Relaxed structures: In0.25Al0.75P/GaAs0.625Sb0.375 on GaAs(001)

Each layer is strained to the substrate's lattice, and an alloy is one quasirandom cell.

A superlattice of the two layers (Al17As17Ga24In7P24Sb7), relaxed in r2SCAN:
96
Lattice="7.9917 0 0 0 7.9917 0 0 0 34.3404" pbc="T T T"
In 7.946 0.002 0.566
Al 7.952 3.984 0.6
Al 4.042 0.092 0.669
Al 4.033 3.908 0.675
P 2.074 0.019 1.94
P 1.978 3.975 1.867
P 6.01 3.97 2.05
P 5.921 0.024 2.125
In 2.012 5.977 3.416
Al 5.98 5.982 3.397
In 1.986 2.014 3.461
Al 5.996 2.009 3.464
P 4.111 5.984 4.844
P 7.878 5.994 4.826
P 4.091 2.006 4.889
P 7.889 1.998 4.903
Al 4.039 4.013 6.168
Al 7.941 4.021 6.177
Al 4.042 7.972 6.173
Al 7.943 7.966 6.181
P 2.007 4.097 7.408
P 2 7.89 7.431
P 5.976 3.999 7.543
P 5.99 7.988 7.566
In 2.018 2.01 8.866
Al 5.977 2.011 8.871
Al 2.015 5.979 8.857
Al 5.978 5.98 8.871
P 7.982 5.899 10.15
P 7.881 2.092 10.242
P 4.01 5.995 10.231
P 4.11 1.994 10.326
Al 4.04 4.017 11.6
Al 7.94 4.017 11.602
Al 4.046 7.968 11.615
In 7.932 7.968 11.624
P 1.996 4.004 12.812
P 2.1 7.984 12.921
P 5.985 4.02 13.026
P 5.881 7.972 13.135
In 2.031 2.03 14.385
Al 5.965 2.024 14.394
In 2.015 5.962 14.412
Al 5.972 5.969 14.439
P 7.896 2.01 15.775
P 7.896 5.981 15.83
P 4.098 2.028 15.859
P 4.088 5.964 15.876
Ga 4.032 0.002 17.144
Ga 7.952 0.024 17.098
Ga 7.95 3.969 17.142
Ga 4.034 3.994 17.216
As 1.979 0.018 18.495
As 6.012 0.016 18.576
As 1.973 3.976 18.562
As 6.019 3.978 18.645
Ga 1.923 6.022 19.921
Ga 1.99 1.967 19.993
Ga 6.002 1.966 20.048
Ga 6.072 6.022 19.982
As 3.983 1.938 21.446
As 0.014 1.959 21.449
As 0.017 6.044 21.442
Sb 3.981 6.026 21.499
Ga 0.008 4.003 22.777
Ga 3.989 3.862 22.898
Ga 0.008 0.009 22.957
Ga 3.991 0.106 23.075
Sb 6.033 3.966 24.448
As 1.961 0.053 24.459
As 6.033 0.052 24.45
Sb 1.959 3.966 24.461
Ga 1.999 6.104 25.914
Ga 5.995 6.103 25.912
Ga 1.888 1.91 26.038
Ga 6.104 1.911 26.036
Sb 3.994 1.948 27.549
Sb 0.003 6.025 27.545
Sb 3.995 6.046 27.545
As 0.003 1.946 27.565
Ga 0.007 3.889 29.039
Ga 0.007 0.087 29.128
Ga 3.99 3.993 29.115
Ga 3.991 0.002 29.24
As 1.983 3.958 30.517
As 6.011 3.957 30.484
As 1.963 0.029 30.61
As 6.032 0.031 30.58
Ga 1.913 5.961 31.939
Ga 6.082 5.959 31.888
Ga 2.017 2.024 32.047
Ga 5.982 2.026 32.002
As 7.972 2.105 33.401
As 7.968 5.879 33.401
As 4.024 2.007 33.492
Sb 4.023 5.99 33.451
